Relaxed point defects in MgCd2Te3 (Imm2)

Each is one defect in a periodic cell, named by the atoms that it adds and removes. Nearby atoms may have rearranged, and its site needn't be the most stable one. Unless it was free, the lattice is the bulk crystal's, which may come from another functional.

In in place of one Cd atom (Cd15InMg8Te24, charge +1), relaxed in r2SCAN:
48
Lattice="0 -9.2422 6.5147 0 9.2422 6.5147 -13.8471 0 0" pbc="T T T"
Cd -4.576 0 0.034
Mg -0.027 0 0.046
Te -9.205 -2.302 1.626
Te -4.645 -2.323 1.641
Te -9.207 2.291 1.629
Te -4.643 2.324 1.638
Cd -11.587 -2.293 3.256
Mg -6.89 -2.287 3.277
Cd -2.306 -2.309 3.256
Cd -11.593 2.29 3.257
Mg -6.888 2.286 3.274
Cd -2.307 2.312 3.258
Te -6.92 -4.605 4.84
Te -6.915 4.606 4.837
Te -11.578 -4.608 4.901
Te -2.276 -4.612 4.91
Te -11.57 -0.002 4.912
Te -6.922 0 4.858
Te -2.273 0.001 4.901
Te -11.575 4.608 4.899
Te -2.272 4.615 4.912
Cd -9.228 -4.6 6.464
Cd -4.611 -4.599 6.508
Mg -0.009 -4.601 6.533
Cd -9.227 -0.004 6.503
Cd -4.604 0.001 6.51
Mg -0.008 0 6.53
Cd -9.223 4.583 6.459
Cd -4.609 4.601 6.51
Mg -0.004 4.603 6.534
In -9.237 9.237 6.51
Te -0.01 -6.921 8.093
Te -0.001 -2.298 8.118
Te 0 2.299 8.117
Te -0.007 6.922 8.095
Te -9.195 -2.321 8.16
Te -4.65 -2.3 8.176
Te -9.195 2.312 8.162
Te -4.652 2.301 8.177
Cd -11.537 -2.352 9.74
Cd -11.538 2.353 9.741
Mg -6.927 -2.341 9.775
Cd -2.307 -2.322 9.775
Mg -6.927 2.342 9.779
Cd -2.307 2.325 9.772
Te -11.555 -0.001 11.427
Te -6.94 -0.001 11.392
Te -2.272 0.002 11.414

In in place of one Cd atom (Cd15InMg8Te24, charge -1), relaxed in r2SCAN:
48
Lattice="0 -9.2422 6.5147 0 9.2422 6.5147 -13.8471 0 0" pbc="T T T"
In -10.795 -0.002 1.11
Te -4.61 -2.258 1.622
Te -4.608 2.25 1.622
Te -9.094 -2.421 1.72
Te -9.092 2.417 1.715
Cd -2.29 -2.312 3.231
Cd -2.288 2.305 3.231
Cd -11.471 -2.438 3.303
Mg -6.84 -2.346 3.297
Mg -6.84 2.341 3.296
Cd -11.463 2.441 3.3
Te -6.858 -4.674 4.829
Te -6.885 -0.002 4.833
Te -6.859 4.67 4.828
Te -11.559 -4.723 4.945
Te -2.28 -4.635 4.882
Te -11.546 0.001 4.883
Te -2.253 -0.004 4.897
Te -2.279 4.63 4.881
Te -11.557 4.721 4.948
Cd -4.604 -4.652 6.542
Mg -0.02 -4.669 6.508
Cd -9.156 -4.629 6.48
Mg -13.814 -0.002 6.507
Cd -9.209 -0.001 6.493
Cd -4.596 -0.004 6.504
Cd -9.154 4.627 6.483
Cd -4.604 4.644 6.539
Mg -0.02 4.665 6.507
Te -0.032 -2.342 8.038
Te -0.033 2.338 8.036
Te -13.815 -6.926 8.125
Te -9.143 -2.317 8.121
Te -9.143 2.314 8.122
Te -13.818 6.923 8.123
Te -4.658 -2.309 8.163
Te -4.659 2.303 8.161
Cd -11.536 -2.322 9.632
Cd -11.537 2.319 9.629
Cd -2.305 -2.287 9.748
Cd -2.306 2.283 9.747
Mg -6.916 -2.178 9.844
Mg -6.915 2.173 9.845
Te -11.595 -0.001 11.189
Te -2.28 -0.001 11.434
Te -7.195 -0.003 11.495
Cd -4.769 -0.004 12.848
Mg -13.768 0 12.977

In in place of one Cd atom (Cd31InMg16Te48, atomic moments summing to 0.6 μB), relaxed in r2SCAN:
96
Lattice="0 -9.2422 13.0294 0 -9.2422 -13.0294 13.8471 -9.2422 0" pbc="T T T"
Te 9.204 -16.175 -11.381
Te 4.648 -11.656 -11.293
Mg 6.929 -16.179 -9.76
Cd 11.546 -16.175 -9.781
Cd 2.277 -11.573 -9.744
Mg 6.954 -11.575 -9.733
Te 6.942 -13.881 -8.173
Te 11.572 -18.485 -8.128
Te 2.271 -13.882 -8.1
Te 11.571 -13.862 -8.137
Te 2.281 -9.243 -8.124
Cd 9.235 -18.485 -6.517
Cd 4.625 -13.863 -6.52
Cd 9.246 -13.863 -6.518
Mg 13.834 -13.867 -6.506
Mg 0.001 -9.244 -6.506
Cd 4.625 -9.244 -6.522
Te 9.232 -20.803 -4.876
Te 4.644 -16.172 -4.861
Te 9.231 -16.168 -4.876
Te 0.005 -11.553 -4.935
Te 4.646 -11.554 -4.867
Te 9.208 -11.554 -4.864
Te 0.005 -6.933 -4.936
Te 4.646 -6.934 -4.867
Cd 11.555 -20.797 -3.255
Cd 2.285 -16.152 -3.288
Mg 6.948 -16.155 -3.279
Cd 11.555 -16.176 -3.255
Cd 2.306 -11.552 -3.263
Mg 6.927 -11.553 -3.251
Cd 11.542 -11.554 -3.255
Cd 2.306 -6.935 -3.262
Mg 6.926 -6.935 -3.251
Te 7.036 -18.486 -1.756
Te 2.186 -18.483 -1.677
Te 6.924 -13.866 -1.678
Te 6.92 -9.244 -1.681
Te 11.57 -23.107 -1.604
Te 11.601 -18.487 -1.609
Te 2.288 -13.865 -1.609
Te 11.569 -13.865 -1.604
Te 2.289 -9.244 -1.612
Te 11.542 -9.244 -1.607
Te 2.288 -4.621 -1.608
Cd 9.227 -23.106 -0.003
In 4.632 -18.491 0.002
Cd 9.264 -18.486 -0.009
Mg 0.005 -13.866 0.007
Cd 9.227 -13.866 -0.003
Cd 4.625 -13.832 -0.004
Mg 0.018 -9.244 0.01
Cd 4.624 -9.247 -0.01
Cd 9.215 -9.244 -0.002
Mg 13.817 -9.243 0.002
Cd 4.626 -4.659 -0.003
Mg 0.005 -4.621 0.007
Te 9.207 -20.792 1.645
Te 0.007 -16.178 1.577
Te 9.207 -16.181 1.646
Te 0.008 -11.555 1.577
Te 9.203 -11.555 1.648
Te 0.008 -6.932 1.577
Te 0.007 -2.309 1.577
Te 4.647 -16.079 1.731
Te 4.645 -11.535 1.658
Te 4.647 -6.958 1.656
Cd 11.552 -20.794 3.247
Cd 11.552 -16.177 3.248
Cd 11.546 -11.553 3.248
Cd 2.278 -16.156 3.285
Mg 6.952 -16.156 3.295
Cd 2.302 -11.55 3.258
Mg 6.929 -11.552 3.269
Cd 2.304 -6.936 3.257
Te 6.93 -18.486 4.836
Te 6.929 -9.244 4.844
Te 11.569 -18.486 4.903
Te 11.57 -13.866 4.892
Te 2.269 -13.846 4.927
Te 6.942 -13.85 4.857
Te 2.281 -9.243 4.914
Cd 9.234 -18.486 6.515
Mg 13.845 -18.486 6.523
Cd 4.624 -13.867 6.508
Cd 9.246 -13.866 6.513
Mg 13.834 -13.862 6.523
Cd 4.624 -9.243 6.516
Te 13.827 -20.804 8.083
Te 13.825 -16.168 8.082
Te 9.207 -16.175 8.165
Te 4.644 -11.558 8.166
Cd 2.287 -11.574 9.743
Mg 6.948 -11.574 9.75
Cd 11.542 -16.175 9.775
Te 6.924 -13.864 11.351
